Relaxed crystal structures

Y2HgO4 (C2/m), relaxed in r2SCANh:
{"group": "C2/m", "cell": {"a": 13.537, "b": 3.604, "c": 10.03, "beta": 122.43}, "sites": [["Y", "4i", 0.119, 0, 0.4612], ["Y", "4i", 0.3403, 0, 0.1995], ["Hg", "4i", 0.386, 0, 0.8381], ["O", "4i", 0.0823, 0, 0.6532], ["O", "4i", 0.2668, 0, 0.3868], ["O", "4i", 0.298, 0, 0.945], ["O", "4i", 0.4643, 0, 0.7187]]}

HgSc2O4 (Fd-3m), relaxed in r2SCANh:
{"group": "Fd-3m", "origin": 2, "cell": {"a": 9.053}, "sites": [["Hg", "8a", 0.125, 0.125, 0.125], ["Sc", "16d", 0.5, 0.5, 0.5], ["O", "32e", 0.2675, 0.2675, 0.2675]]}

Y2ZnO4 (C2/m), relaxed in r2SCANh:
{"group": "C2/m", "cell": {"a": 13.346, "b": 3.53, "c": 9.718, "beta": 121.1}, "sites": [["Y", "4i", 0.1125, 0, 0.451], ["Y", "4i", 0.3433, 0, 0.1866], ["Zn", "4i", 0.3471, 0, 0.7873], ["O", "4i", 0.0812, 0, 0.6543], ["O", "4i", 0.2542, 0, 0.3673], ["O", "4i", 0.2977, 0, 0.9322], ["O", "4i", 0.4546, 0, 0.721]]}

ZnSc2O4 (C2/m), relaxed in r2SCANh:
{"group": "C2/m", "cell": {"a": 12.864, "b": 3.242, "c": 9.417, "beta": 123.63}, "sites": [["Sc", "4i", 0.1096, 0, 0.4528], ["Sc", "4i", 0.3425, 0, 0.1838], ["Zn", "4i", 0.3505, 0, 0.789], ["O", "4i", 0.0849, 0, 0.6534], ["O", "4i", 0.253, 0, 0.3746], ["O", "4i", 0.3016, 0, 0.9405], ["O", "4i", 0.4612, 0, 0.7203]]}

HgSc2O4 (C2/m), relaxed in r2SCANh:
{"group": "C2/m", "cell": {"a": 13.258, "b": 3.261, "c": 9.894, "beta": 125.25}, "sites": [["Sc", "4i", 0.1177, 0, 0.4681], ["Sc", "4i", 0.3453, 0, 0.1932], ["Hg", "4i", 0.3846, 0, 0.8358], ["O", "4i", 0.084, 0, 0.6525], ["O", "4i", 0.2677, 0, 0.3943], ["O", "4i", 0.2968, 0, 0.9466], ["O", "4i", 0.4664, 0, 0.7184]]}

Y2HgO4 (Fd-3m), relaxed in r2SCANh:
{"group": "Fd-3m", "origin": 2, "cell": {"a": 9.58}, "sites": [["Hg", "8a", 0.125, 0.125, 0.125], ["Y", "16d", 0.5, 0.5, 0.5], ["O", "32e", 0.2641, 0.2641, 0.2641]]}

Y2ZnO4 (Fd-3m), relaxed in r2SCANh:
{"group": "Fd-3m", "origin": 2, "cell": {"a": 9.25}, "sites": [["Zn", "8a", 0.125, 0.125, 0.125], ["Y", "16d", 0.5, 0.5, 0.5], ["O", "32e", 0.2553, 0.2553, 0.2553]]}
